Relaxed surfaces of TaAuCuAgTe4 (P-42m)

Miller indices refer to the conventional cell with roughly a = 6.1 Å, c = 12.7 Å. A slab's termination, or an adsorbate's site, needn't be the most stable one. Unless it was free, the lattice is the bulk crystal's, which may come from another functional.

A (001) slab (4 Ag, 4 Au, 4 Cu, 4 Ta and 16 Te atoms), relaxed in r2SCAN+rVV10 with the first 10 atoms held:
32
Lattice="8.5735 0 0 0 8.5735 0 0 0 27.5855" pbc="T T F"
Te 2.233 0 11.992
Te 6.34 0 11.992
Te 2.054 4.287 11.992
Te 6.52 4.287 11.992
Ag 0 0 13.614
Ag 4.287 4.287 13.614
Te 4.287 2.102 15.252
Te 0 2.185 15.252
Te 0 6.389 15.252
Te 4.287 6.472 15.252
Ag 0 0 7.679
Te 4.287 2.151 8.994
Te 4.287 6.423 8.994
Te 0 2.274 9.1
Te 0 6.299 9.1
Cu 2.192 2.138 10.523
Cu 6.381 2.138 10.523
Ta 4.287 4.287 10.514
Cu 2.192 6.435 10.523
Cu 6.381 6.435 10.523
Ta 0 0 10.562
Ta 4.287 4.287 16.837
Ta 0 0 16.877
Au 2.163 2.07 16.894
Au 6.411 2.07 16.894
Au 2.163 6.503 16.894
Au 6.411 6.503 16.894
Te 2.037 4.287 18.446
Te 6.537 4.287 18.446
Te 2.02 0 18.611
Te 6.554 0 18.611
Ag 4.287 4.287 19.821

A (100) slab (8 Ag, 8 Au, 8 Cu, 8 Ta and 32 Te atoms), relaxed in r2SCAN+rVV10:
64
Lattice="12.1248 0 0 0 12.6855 0 0 0 27.0248" pbc="T T F"
Au 0 0 7.705
Cu 6.062 6.343 7.986
Te 4.663 1.489 8.745
Te 7.462 11.196 8.745
Te 10.545 1.693 8.888
Te 1.587 4.956 8.924
Te 10.538 7.73 8.924
Te 1.58 10.993 8.888
Te 7.697 4.841 9.046
Te 4.428 7.845 9.046
Au 3.053 0.04 10.365
Ta 6.062 0 10.431
Au 9.072 12.646 10.365
Ta 0 0 10.478
Ag 5.932 3.201 10.466
Ag 0.057 3.266 10.455
Ta 0 6.343 10.498
Ag 12.067 9.419 10.455
Ag 6.193 9.485 10.466
Cu 3.009 6.3 10.592
Ta 6.062 6.343 10.621
Cu 9.116 6.385 10.592
Te 1.558 1.586 11.996
Te 7.623 1.615 11.982
Te 4.501 11.071 11.982
Te 10.567 11.1 11.996
Te 10.56 4.83 12.076
Te 4.479 4.852 12.143
Te 7.646 7.834 12.143
Te 1.564 7.856 12.076
Au 0 0 13.534
Au 6.062 0 13.491
Cu 0 6.343 13.474
Cu 6.062 6.343 13.551
Te 7.627 4.83 14.949
Te 1.583 4.852 14.882
Te 10.541 7.834 14.882
Te 4.498 7.856 14.949
Te 4.504 1.586 15.029
Te 10.564 1.615 15.043
Te 1.561 11.071 15.043
Te 7.62 11.1 15.029
Ta 0 6.343 16.403
Cu 3.053 6.3 16.433
Cu 9.072 6.385 16.433
Ta 6.062 0 16.546
Ta 6.062 6.343 16.527
Ta 0 0 16.594
Ag 0.131 3.201 16.558
Ag 6.005 3.266 16.569
Ag 6.12 9.419 16.569
Ag 11.994 9.485 16.558
Au 3.01 0.04 16.659
Au 9.115 12.646 16.659
Te 10.49 4.841 17.979
Te 1.635 7.845 17.979
Te 7.643 1.693 18.137
Te 4.475 4.956 18.1
Te 7.65 7.73 18.1
Te 4.482 10.993 18.137
Te 1.399 1.489 18.279
Te 10.725 11.196 18.279
Cu 0 6.343 19.039
Au 6.062 0 19.32

A (001) slab (2 Ag, 2 Au, 2 Cu, 2 Ta and 8 Te atoms), relaxed in r2SCAN+rVV10 with the first 8 atoms held:
16
Lattice="6.0624 0 0 0 6.0624 0 0 0 25.9481" pbc="T T F"
Te 1.545 1.545 10.696
Te 4.517 4.517 10.696
Ag 0 0 12.334
Te 4.483 1.579 13.956
Te 1.579 4.483 13.956
Ta 0 0 15.416
Cu 3.031 0 15.416
Cu 0 3.031 15.416
Te 4.651 1.412 7.366
Te 1.412 4.651 7.366
Au 3.031 0 9.002
Au 0 3.031 9.002
Ta 0 0 9.099
Te 1.61 1.61 16.898
Te 4.452 4.452 16.898
Ag 0 0 18.317

A (201) slab (8 Ag, 8 Au, 8 Cu, 8 Ta and 32 Te atoms), relaxed in r2SCAN+rVV10 with the first 31 atoms held:
64
Lattice="6.0624 0 0 0 26.0852 0 0 0 28.9737" pbc="T T F"
Te 1.579 2.298 11.877
Te 4.483 15.311 12.001
Au 0 10.225 12.278
Ta 0 23.267 12.278
Au 3.031 23.267 12.278
Te 4.483 5.138 12.556
Te 1.579 18.151 12.679
Ag 0 0.353 13.036
Te 1.545 8.301 13.346
Te 4.517 21.33 13.404
Ta 0 3.351 13.752
Cu 3.031 3.351 13.752
Cu 0 16.394 13.752
Te 4.517 11.458 14.101
Te 1.545 24.487 14.158
Ag 0 6.349 14.469
Te 1.579 14.636 14.825
Te 4.483 1.564 14.949
Ta 0 9.52 15.226
Au 3.031 9.52 15.226
Au 0 22.563 15.226
Te 4.483 17.476 15.504
Te 1.579 4.404 15.627
Ag 0 12.692 15.984
Te 1.545 20.639 16.295
Te 4.517 7.582 16.352
Cu 0 2.647 16.7
Ta 0 15.689 16.7
Cu 3.031 15.689 16.7
Te 4.517 23.796 17.049
Te 1.545 10.74 17.106
Te 1.448 9.772 7.505
Te 4.698 12.759 8.047
Cu 0.007 17.708 8.307
Te 1.632 15.971 8.972
Au 3.099 10.935 9.278
Ta 0.096 10.972 9.355
Te 4.44 18.952 9.684
Ag 6.008 14.032 10.082
Te 4.694 8.959 10.32
Te 1.436 22.263 10.301
Cu 3.037 17.098 10.83
Ta 0 17.09 10.85
Te 4.643 25.109 11.039
Cu 0.058 4.042 11.135
Te 1.636 12.184 11.264
Ag 0.119 20.186 11.502
Ag 0.028 18.672 17.441
Te 1.551 0.969 17.821
Au 0.616 8.224 17.799
Te 4.507 13.945 17.9
Te 4.365 3.962 18.079
Ta 6.046 21.88 18.144
Au 2.99 21.89 18.224
Te 1.559 16.682 18.571
Ag 0.492 5.588 18.752
Ag 5.8 25.326 19.046
Te 4.464 19.888 19.325
Cu 2.959 2.347 19.519
Ta 6.028 2.413 19.466
Te 1.495 23.292 20.023
Au 6.057 21.311 20.836
Te 4.511 0.827 20.933
Te 1.515 4.038 20.855

A (101) slab (4 Ag, 4 Au, 4 Cu, 4 Ta and 16 Te atoms), relaxed in r2SCAN+rVV10 with the first 15 atoms held:
32
Lattice="6.0624 0 0 0 14.0597 0 0 0 28.5746" pbc="T T F"
Te 4.483 5.107 12.125
Te 1.545 12.244 12.279
Ta 0 3.109 12.92
Cu 3.031 3.109 12.92
Au 0 10.139 12.92
Te 1.545 8.033 13.561
Te 4.483 1.111 13.715
Ag 0 5.89 14.249
Te 1.579 3.745 14.974
Te 4.517 10.962 14.961
Cu 0 1.802 15.655
Ta 0 8.832 15.655
Au 3.031 8.832 15.655
Te 4.517 6.701 16.349
Te 1.579 13.918 16.335
Au 0.1 12.765 7.779
Te 1.421 10.539 8.126
Te 4.416 13.715 9.49
Au 3.017 11.438 10.118
Ta 6.024 11.512 10.216
Te 4.618 9.344 10.751
Te 1.556 2.55 10.889
Ag 0.036 0.353 11.562
Ag 0.099 11.685 17.068
Te 4.371 2.588 17.389
Te 1.419 9.404 17.824
Cu 3.008 0.61 18.338
Ta 6.018 0.616 18.257
Te 4.424 12.633 19.089
Ag 0.078 3.365 19.226
Te 1.612 1.44 20.373
Cu 5.925 13.765 20.696
